Relaxed point defects in In2SbAs (P-4m2)

Each is one defect in a periodic cell, named by the atoms that it adds and removes. Nearby atoms may have rearranged, and its site needn't be the most stable one. Unless it was free, the lattice is the bulk crystal's, which may come from another functional.

Os in place of one In atom (As12In23OsSb12, charge -1), loosely relaxed in r2SCAN+rVV10:
48
Lattice="-4.4563 -8.9126 -6.3086 4.4563 -8.9126 6.3086 -8.9126 4.4563 6.3086" pbc="T T T"
Sb -4.469 -8.626 -6.053
Os -4.431 -6.694 -4.38
As -6.61 -6.685 -3.379
In -6.668 -8.879 -1.783
In -2.248 -8.883 -1.79
In -6.678 -4.508 -1.777
In -2.27 -4.533 -1.784
In -2.157 -13.428 -1.587
Sb -0.038 -8.967 -0.037
Sb -8.869 -8.908 -0.016
Sb -4.457 -8.921 -0.045
Sb -8.88 -4.473 -0.027
Sb -4.468 -4.482 -0.031
Sb -0.059 -4.447 -0.021
Sb 0.002 -13.675 0.253
In -4.409 -2.242 1.647
In -0.002 -11.218 1.694
In -4.484 -11.149 1.654
In -8.901 -6.686 1.686
In -4.492 -6.713 1.671
In 0.002 -6.711 1.662
In -8.774 -2.253 1.675
In 0.041 -2.179 1.684
As -11.157 -2.256 2.904
As -2.256 -11.141 3.134
As -2.241 -6.697 3.127
As -2.202 -2.248 3.138
As -6.688 -11.13 3.173
As 2.216 -11.121 3.202
As -11.106 -6.742 3.191
As -6.694 -6.727 3.2
As 2.217 -6.703 3.165
As -6.588 -2.248 3.185
In -2.226 -8.918 4.609
In -6.672 -4.48 4.638
In -2.224 -4.47 4.616
In -6.772 -13.31 4.73
In -6.759 -8.954 4.722
In 2.286 -8.89 4.726
In -6.693 -0.022 4.667
Sb -4.446 -8.923 6.318
Sb -0.019 -8.888 6.329
Sb -4.446 -4.481 6.335
Sb -0.012 -4.497 6.326
In -4.477 -6.713 8.027
In -4.454 -2.229 7.998
In -0.118 -6.685 8.075
As -2.322 -6.661 9.58

Os in place of one In atom (As12In23OsSb12, charge +1), relaxed in r2SCAN+rVV10:
48
Lattice="-4.4563 -8.9126 -6.3086 4.4563 -8.9126 6.3086 -8.9126 4.4563 6.3086" pbc="T T T"
Sb -4.427 -8.691 -6.103
As -6.491 -6.679 -3.316
As -2.401 -6.7 -3.284
In -6.65 -8.922 -1.761
In -2.267 -8.932 -1.718
In -6.649 -4.453 -1.748
In -2.272 -4.454 -1.71
In -2.198 -13.407 -1.649
Sb -8.884 -8.894 -0.056
Sb -4.457 -13.354 -0.002
Sb -4.475 -8.918 -0.015
Sb -0.027 -8.948 -0.03
Sb -8.888 -4.482 -0.028
Sb -4.48 -4.463 0.003
Sb -0.024 -4.43 -0.03
Sb 0.02 -13.59 0.2
In -8.93 -2.241 1.636
In 0.021 -11.172 1.716
In -4.45 -11.134 1.681
In -8.919 -6.701 1.668
In -4.489 -6.704 1.684
In 0.005 -6.689 1.667
In -4.503 -2.23 1.678
In -0.007 -2.202 1.705
Os 0.015 -15.593 1.775
As -2.224 -11.119 3.146
As -2.232 -6.685 3.124
As -2.256 -2.253 3.131
As -6.686 -11.126 3.153
As -11.126 -6.727 3.164
As -6.718 -6.715 3.179
As -6.732 -2.241 3.165
In -6.691 -13.325 4.641
In -2.223 -8.893 4.606
In -6.692 -4.472 4.619
In -2.236 -4.472 4.606
In -6.692 -0.003 4.619
In -6.701 -8.939 4.66
In 2.264 -8.868 4.667
Sb -4.445 -8.897 6.317
Sb 0 -8.906 6.322
Sb -4.455 -4.455 6.302
In -4.436 -6.67 7.992
In -0.009 -6.663 7.974
In -4.433 -2.209 7.951
As -6.662 -2.223 9.443
As -2.22 -6.657 9.501
As -6.645 -6.648 9.488

Os in place of one In atom (As12In23OsSb12, charge -3), relaxed in r2SCAN+rVV10:
48
Lattice="-4.4563 -8.9126 -6.3086 4.4563 -8.9126 6.3086 -8.9126 4.4563 6.3086" pbc="T T T"
As -6.536 -6.665 -3.309
As -2.378 -6.692 -3.348
In -2.188 -8.82 -1.757
In -2.218 -4.55 -1.757
In -2.088 -13.374 -1.673
In -6.641 -8.832 -1.729
In -6.694 -4.508 -1.715
Sb -4.368 -13.427 0.011
Sb 0.01 -8.954 0.015
Sb -8.882 -8.873 -0.007
Sb -4.409 -8.898 -0.01
Sb -4.438 -4.456 -0.018
Sb -8.956 -4.43 -0.043
Sb -0.022 -4.417 0.039
Sb -0.059 -17.508 0.187
Sb 0.013 -13.702 0.174
In -4.45 -11.159 1.646
In -0.011 -11.276 1.658
In -4.444 -6.673 1.688
In 0.031 -6.689 1.685
In -8.891 -6.626 1.677
In -8.901 -2.255 1.733
In -4.381 -2.221 1.671
In 0.058 -2.1 1.678
Os -0.006 -15.599 1.851
As -6.672 -11.135 3.137
As -6.616 -2.22 3.145
As 2.199 -11.179 3.181
As -2.229 -11.147 3.154
As -6.67 -6.659 3.173
As -2.202 -6.687 3.165
As -11.086 -6.65 3.189
As -2.168 -2.216 3.176
In -6.778 -8.925 4.644
In -2.192 -8.924 4.646
In 2.31 -8.919 4.627
In -2.156 -4.451 4.647
In -6.656 -4.427 4.629
In -6.844 -13.354 4.663
In -6.702 -0.009 4.653
Sb -4.473 -8.97 6.273
Sb 0.051 -8.872 6.326
Sb -4.415 -4.481 6.32
In -4.518 -6.755 7.981
In -4.436 -2.212 7.971
In -0.035 -6.691 8.12
As -2.334 -6.704 9.501
As -6.658 -2.23 9.455

Os in place of one In atom (As12In23OsSb12, charge -2, atomic moments summing to 0.7 μB), relaxed in r2SCAN+rVV10:
48
Lattice="-4.4563 -8.9126 -6.3086 4.4563 -8.9126 6.3086 -8.9126 4.4563 6.3086" pbc="T T T"
Os -4.447 -6.692 -4.407
As -6.586 -6.68 -3.342
In -6.666 -8.864 -1.764
In -2.223 -8.864 -1.774
In -6.701 -4.515 -1.751
In -2.251 -4.547 -1.774
In -2.128 -13.407 -1.625
Sb -0.023 -8.969 -0.009
Sb -8.875 -8.901 -0.004
Sb -4.443 -8.917 -0.036
Sb -8.917 -4.456 -0.021
Sb -4.464 -4.477 -0.032
Sb -0.047 -4.439 0.004
Sb -0.043 -17.517 0.221
Sb 0.001 -13.698 0.216
In -4.48 -11.156 1.648
In -4.403 -2.24 1.649
In -0.014 -11.256 1.676
In -8.896 -6.666 1.689
In -4.477 -6.701 1.67
In 0.007 -6.706 1.672
In -8.834 -2.259 1.716
In 0.044 -2.142 1.67
As -11.217 -2.254 2.941
As -2.255 -11.149 3.14
As -2.233 -6.698 3.142
As -2.193 -2.24 3.148
As 2.2 -11.153 3.194
As -6.684 -11.14 3.166
As -11.104 -6.707 3.187
As -6.682 -6.704 3.193
As 2.224 -6.702 3.159
As -6.598 -2.244 3.174
In -2.225 -8.927 4.623
In -6.668 -4.465 4.641
In -2.201 -4.465 4.628
In -6.81 -13.338 4.712
In -6.771 -8.947 4.696
In 2.29 -8.909 4.684
In -6.695 -0.023 4.667
Sb -4.463 -8.951 6.311
Sb 0.001 -8.884 6.323
Sb -4.435 -4.486 6.334
Sb 0.028 -4.509 6.321
In -4.497 -6.733 8.018
In -4.452 -2.228 7.997
In -0.083 -6.693 8.094
As -2.325 -6.686 9.551

Os in place of one In atom (As12In23OsSb12, atomic moments summing to 0.7 μB), loosely relaxed in r2SCAN+rVV10:
48
Lattice="-4.4563 -8.9126 -6.3086 4.4563 -8.9126 6.3086 -8.9126 4.4563 6.3086" pbc="T T T"
Sb -4.444 -8.678 -6.081
As -6.566 -6.69 -3.335
In -6.668 -8.91 -1.763
In -6.673 -4.486 -1.757
In -2.253 -8.912 -1.748
In -2.269 -4.507 -1.745
In -2.179 -13.421 -1.606
Sb -0.027 -8.962 -0.027
Sb -8.878 -8.913 -0.021
Sb -4.468 -8.925 -0.03
Sb -8.884 -4.484 -0.017
Sb -4.475 -4.477 -0.018
Sb -0.041 -4.446 -0.019
Sb 0.015 -13.628 0.225
In 0.008 -11.197 1.712
In -4.471 -11.144 1.672
In -8.905 -6.7 1.684
In -4.488 -6.712 1.674
In 0.006 -6.706 1.672
In -8.85 -2.25 1.662
In -4.448 -2.243 1.665
In 0.024 -2.201 1.703
Os 0.009 -15.607 1.846
As -11.232 -2.26 2.964
As -2.244 -11.136 3.144
As -2.237 -6.698 3.127
As -2.224 -2.259 3.141
As -6.686 -11.134 3.173
As 2.24 -11.116 3.2
As -11.112 -6.744 3.185
As -6.701 -6.726 3.193
As 2.233 -6.698 3.162
As -6.655 -2.25 3.178
In -2.229 -8.911 4.612
In -6.675 -4.48 4.635
In -2.23 -4.481 4.615
In -6.729 -13.326 4.694
In -6.726 -8.949 4.697
In 2.27 -8.886 4.711
In -6.689 -0.024 4.655
Sb -4.443 -8.911 6.325
Sb -0.016 -8.9 6.333
Sb -4.447 -4.473 6.326
Sb -0.011 -4.474 6.324
In -4.457 -6.694 8.02
In -0.071 -6.677 8.033
In -4.445 -2.23 7.989
As -2.273 -6.667 9.552

Os in place of one In atom (As12In23OsSb12, charge +2, atomic moments summing to 0.7 μB), relaxed in r2SCAN+rVV10:
48
Lattice="-4.4563 -8.9126 -6.3086 4.4563 -8.9126 6.3086 -8.9126 4.4563 6.3086" pbc="T T T"
Sb -4.434 -8.683 -6.099
As -6.496 -6.681 -3.338
As -2.388 -6.699 -3.292
In -6.648 -8.94 -1.756
In -2.201 -13.403 -1.66
In -2.261 -8.935 -1.713
In -2.269 -4.45 -1.706
In -6.646 -4.437 -1.739
Sb -4.451 -13.346 -0.001
Sb -0.026 -8.951 -0.026
Sb -4.474 -8.909 -0.018
Sb -8.893 -4.487 -0.037
Sb -4.481 -4.472 0.01
Sb -0.028 -4.433 -0.023
Sb 0.015 -13.6 0.21
In -8.916 -2.232 1.648
In 0.024 -11.174 1.714
In -4.44 -11.125 1.683
In -8.927 -6.704 1.684
In -4.488 -6.708 1.701
In 0.008 -6.693 1.664
In -4.508 -2.235 1.685
In -0.007 -2.201 1.7
Os 0.016 -15.595 1.792
As -6.673 -11.123 3.145
As -2.22 -11.118 3.143
As -2.228 -6.686 3.121
As -2.256 -2.255 3.119
As -11.133 -6.721 3.161
As -6.724 -6.714 3.181
As -6.728 -2.246 3.168
In -6.697 -13.317 4.633
In -2.216 -8.89 4.606
In -6.702 -4.475 4.622
In -2.228 -4.476 4.599
In -6.704 -0.01 4.623
In -6.704 -8.94 4.653
In 2.26 -8.864 4.654
Sb -4.43 0.021 6.237
Sb -4.446 -8.889 6.307
Sb 0.004 -8.912 6.326
Sb -4.452 -4.457 6.283
In -4.438 -6.664 8.007
In -0.033 -6.662 7.977
In -4.423 -2.216 7.965
As -6.654 -2.217 9.431
As -2.23 -6.661 9.509
As -6.648 -6.649 9.486

Os in place of one In atom (As12In23OsSb12, charge +2, atomic moments summing to 0.7 μB), relaxed in HSE06:
48
Lattice="-4.4563 -8.9126 -6.3086 4.4563 -8.9126 6.3086 -8.9126 4.4563 6.3086" pbc="T T T"
Sb -4.438 -8.673 -6.099
As -6.492 -6.681 -3.34
As -2.386 -6.699 -3.293
In -2.209 -13.41 -1.656
In -6.644 -8.946 -1.739
In -2.266 -8.943 -1.704
In -6.641 -4.431 -1.729
In -2.273 -4.441 -1.699
Sb -4.452 -13.341 -0.002
Sb -4.472 -8.91 -0.009
Sb -0.027 -8.95 -0.024
Sb -8.895 -4.493 -0.038
Sb -4.479 -4.47 0.015
Sb -0.028 -4.432 -0.025
Sb 0.009 -13.612 0.209
In -8.913 -2.227 1.63
In 0.024 -11.179 1.709
In -4.441 -11.127 1.679
In -8.921 -6.705 1.684
In -4.483 -6.706 1.698
In 0.006 -6.69 1.659
In -4.505 -2.232 1.681
In -0.007 -2.195 1.695
Os 0.019 -15.596 1.789
As -6.677 -11.125 3.143
As -2.219 -11.119 3.141
As -2.227 -6.688 3.126
As -2.253 -2.254 3.121
As -11.133 -6.724 3.16
As -6.719 -6.716 3.182
As -6.731 -2.247 3.165
In -6.697 -13.316 4.636
In -2.22 -8.891 4.613
In -6.701 -4.476 4.628
In -2.227 -4.477 4.606
In -6.703 -0.009 4.625
In -6.702 -8.946 4.657
In 2.252 -8.863 4.661
Sb -4.432 0.023 6.24
Sb -4.452 -8.884 6.307
Sb 0.003 -8.914 6.325
Sb -4.451 -4.455 6.282
In -4.437 -6.66 8.003
In -0.029 -6.661 7.957
In -4.426 -2.218 7.958
As -6.656 -2.221 9.431
As -2.224 -6.659 9.503
As -6.649 -6.646 9.483

Os in place of one In atom (As12In23OsSb12, charge +1), relaxed in HSE06:
48
Lattice="-4.4563 -8.9126 -6.3086 4.4563 -8.9126 6.3086 -8.9126 4.4563 6.3086" pbc="T T T"
Sb -4.435 -8.686 -6.111
As -6.492 -6.679 -3.31
As -2.4 -6.699 -3.283
In -6.646 -8.925 -1.75
In -2.269 -8.937 -1.714
In -6.644 -4.45 -1.742
In -2.274 -4.448 -1.707
In -2.201 -13.413 -1.645
Sb -8.885 -8.894 -0.053
Sb -4.456 -13.351 -0.003
Sb -4.472 -8.918 -0.01
Sb -0.029 -8.948 -0.027
Sb -8.888 -4.485 -0.031
Sb -4.474 -4.46 0.005
Sb -0.024 -4.429 -0.03
Sb 0.015 -13.599 0.196
In -8.929 -2.239 1.623
In 0.022 -11.178 1.711
In -4.451 -11.135 1.679
In -8.915 -6.7 1.667
In -4.483 -6.7 1.681
In 0.004 -6.687 1.662
In -4.499 -2.226 1.676
In -0.006 -2.196 1.702
Os 0.014 -15.597 1.77
As -2.224 -11.121 3.144
As -2.23 -6.685 3.129
As -2.253 -2.251 3.131
As -6.69 -11.128 3.152
As -11.126 -6.729 3.164
As -6.713 -6.717 3.178
As -6.734 -2.242 3.162
In -6.694 -13.324 4.646
In -2.227 -8.896 4.611
In -6.695 -4.474 4.624
In -2.236 -4.471 4.611
In -6.69 -0.003 4.62
In -6.7 -8.943 4.664
In 2.257 -8.867 4.671
Sb -4.448 -8.891 6.318
Sb -0.002 -8.907 6.318
Sb -4.457 -4.456 6.302
In -4.437 -2.209 7.949
In -4.435 -6.667 7.993
In -0.004 -6.664 7.96
As -6.664 -2.226 9.443
As -2.213 -6.655 9.497
As -6.648 -6.645 9.488

Os in place of one In atom (As12In23OsSb12, atomic moments summing to 0.7 μB), relaxed in HSE06:
48
Lattice="-4.4563 -8.9126 -6.3086 4.4563 -8.9126 6.3086 -8.9126 4.4563 6.3086" pbc="T T T"
Sb -4.445 -8.659 -6.083
As -6.585 -6.691 -3.34
As -2.206 -11.202 -3.122
In -6.662 -8.908 -1.761
In -6.664 -4.49 -1.756
In -2.252 -8.915 -1.743
In -2.265 -4.501 -1.74
In -2.178 -13.427 -1.598
Sb -0.03 -8.963 -0.02
Sb -8.876 -8.91 -0.024
Sb -4.466 -8.925 -0.029
Sb -8.877 -4.49 -0.02
Sb -4.47 -4.477 -0.015
Sb -0.037 -4.443 -0.016
Sb 0.013 -13.647 0.221
In -8.852 -2.253 1.649
In 0.009 -11.21 1.704
In -4.47 -11.142 1.671
In -8.906 -6.702 1.686
In -4.483 -6.711 1.672
In 0.007 -6.702 1.67
In -4.452 -2.241 1.663
In 0.02 -2.188 1.695
Os 0.01 -15.607 1.858
As -11.218 -2.258 2.971
As -2.24 -11.139 3.142
As -2.235 -6.697 3.133
As -2.226 -2.257 3.138
As -6.689 -11.14 3.175
As 2.235 -11.114 3.201
As -6.698 -6.732 3.195
As 2.234 -6.698 3.164
As -6.663 -2.251 3.175
In -2.232 -8.915 4.616
In -6.683 -4.484 4.638
In -2.233 -4.478 4.621
In -6.728 -13.328 4.706
In -6.725 -8.957 4.707
In 2.272 -8.884 4.718
In -6.686 -0.02 4.651
Sb -4.445 -8.908 6.327
Sb -0.017 -8.905 6.326
Sb -4.453 -4.471 6.326
Sb -0.011 -4.466 6.32
In -4.46 -6.689 8.019
In -0.071 -6.678 8.012
In -4.445 -2.226 7.985
As -2.266 -6.662 9.542

Os in place of one In atom (As12In23OsSb12, charge -1), loosely relaxed in HSE06:
48
Lattice="-4.4563 -8.9126 -6.3086 4.4563 -8.9126 6.3086 -8.9126 4.4563 6.3086" pbc="T T T"
Os -4.427 -6.686 -4.347
As -6.636 -6.69 -3.396
In -6.667 -8.875 -1.786
In -2.24 -8.886 -1.781
In -6.675 -4.519 -1.784
In -2.262 -4.53 -1.78
In -2.153 -13.429 -1.577
Sb -0.035 -8.971 -0.025
Sb -8.867 -8.908 -0.019
Sb -4.458 -8.922 -0.049
Sb -8.872 -4.479 -0.028
Sb -4.466 -4.485 -0.037
Sb -0.053 -4.442 -0.016
Sb -0.012 -17.499 0.262
Sb -0.001 -13.707 0.253
In -4.412 -2.243 1.639
In -0.004 -11.24 1.679
In -4.484 -11.145 1.652
In -8.901 -6.689 1.685
In -4.487 -6.713 1.663
In 0.006 -6.706 1.661
In -8.772 -2.255 1.663
In 0.038 -2.155 1.668
As -11.134 -2.258 2.915
As -2.254 -11.145 3.13
As -2.239 -6.698 3.129
As -2.203 -2.249 3.133
As -6.691 -11.136 3.177
As 2.207 -11.118 3.202
As -11.115 -6.742 3.188
As -6.692 -6.736 3.201
As 2.221 -6.703 3.17
As -6.593 -2.25 3.184
In -2.233 -8.923 4.613
In -6.676 -4.485 4.642
In -2.229 -4.469 4.619
In -6.773 -13.311 4.746
In -6.758 -8.964 4.737
In 2.294 -8.889 4.738
In -6.69 -0.018 4.666
Sb -4.447 -8.916 6.325
Sb -0.02 -8.893 6.322
Sb -4.452 -4.478 6.334
Sb -0.014 -4.486 6.321
In -4.484 -6.703 8.029
In -4.454 -2.227 7.993
In -0.127 -6.683 8.053
As -2.32 -6.655 9.573

Os in place of one In atom (As12In23OsSb12, charge -3), relaxed in HSE06:
48
Lattice="-4.4563 -8.9126 -6.3086 4.4563 -8.9126 6.3086 -8.9126 4.4563 6.3086" pbc="T T T"
As -6.543 -6.668 -3.313
As -2.369 -6.69 -3.341
In -2.194 -8.826 -1.757
In -2.218 -4.545 -1.756
In -2.086 -13.377 -1.666
In -6.643 -8.829 -1.729
In -6.69 -4.518 -1.714
Sb -4.371 -13.415 0.012
Sb 0.004 -8.955 0.013
Sb -8.881 -8.871 -0.005
Sb -4.412 -8.894 -0.012
Sb -4.435 -4.455 -0.016
Sb -8.945 -4.431 -0.036
Sb -0.018 -4.419 0.032
Sb -0.05 -17.479 0.192
Sb 0.007 -13.728 0.179
In -0.005 -11.289 1.64
In -4.449 -11.15 1.648
In -4.446 -6.671 1.684
In 0.03 -6.689 1.675
In -8.896 -6.627 1.676
In -8.905 -2.253 1.729
In -4.386 -2.221 1.67
In 0.052 -2.088 1.651
Os 0 -15.597 1.868
As -2.222 -11.156 3.148
As -6.675 -11.14 3.14
As -6.62 -2.222 3.15
As 2.199 -11.174 3.175
As -11.1 -6.654 3.179
As -6.672 -6.669 3.173
As -2.202 -6.687 3.164
As -2.166 -2.212 3.169
In -2.2 -8.931 4.646
In 2.319 -8.918 4.643
In -6.662 -4.435 4.633
In -2.16 -4.448 4.648
In -6.836 -13.353 4.681
In -6.782 -8.933 4.661
In -6.696 -0.005 4.655
Sb -4.473 -8.963 6.281
Sb 0.046 -8.879 6.32
Sb -4.42 -4.478 6.32
In -4.509 -6.746 7.985
In -4.44 -2.209 7.97
In -0.028 -6.692 8.102
As -2.319 -6.697 9.5
As -6.662 -2.234 9.456

Os in place of one In atom (As12In23OsSb12, charge -2, atomic moments summing to 0.7 μB), relaxed in HSE06:
48
Lattice="-4.4563 -8.9126 -6.3086 4.4563 -8.9126 6.3086 -8.9126 4.4563 6.3086" pbc="T T T"
Os -4.44 -6.691 -4.39
As -6.598 -6.682 -3.346
In -6.667 -8.858 -1.761
In -2.224 -8.867 -1.766
In -2.247 -4.543 -1.765
In -6.699 -4.524 -1.748
In -2.126 -13.409 -1.619
Sb -0.022 -8.97 -0.004
Sb -8.878 -8.902 -0.004
Sb -4.447 -8.916 -0.034
Sb -8.913 -4.461 -0.018
Sb -4.463 -4.476 -0.031
Sb -0.042 -4.436 0.007
Sb -0.039 -17.488 0.221
Sb -0.004 -13.726 0.213
In -4.477 -11.153 1.648
In -4.409 -2.24 1.649
In -0.011 -11.274 1.658
In -8.901 -6.67 1.687
In -4.474 -6.698 1.667
In 0.01 -6.702 1.667
In -8.84 -2.257 1.704
In 0.039 -2.122 1.652
As -11.2 -2.252 2.957
As -2.247 -11.157 3.138
As -2.231 -6.699 3.144
As -2.193 -2.235 3.145
As 2.195 -11.151 3.191
As -6.686 -11.145 3.165
As -11.116 -6.706 3.182
As -6.683 -6.713 3.191
As 2.225 -6.703 3.16
As -6.609 -2.244 3.175
In -2.229 -8.933 4.626
In -6.673 -4.471 4.645
In -2.205 -4.463 4.63
In -6.805 -13.338 4.724
In -6.772 -8.956 4.706
In 2.298 -8.909 4.693
In -6.694 -0.017 4.666
Sb -4.463 -8.942 6.313
Sb 0 -8.893 6.319
Sb -4.439 -4.485 6.333
Sb 0.024 -4.499 6.318
In -4.497 -6.728 8.019
In -4.453 -2.227 7.992
In -0.077 -6.693 8.075
As -2.314 -6.679 9.542
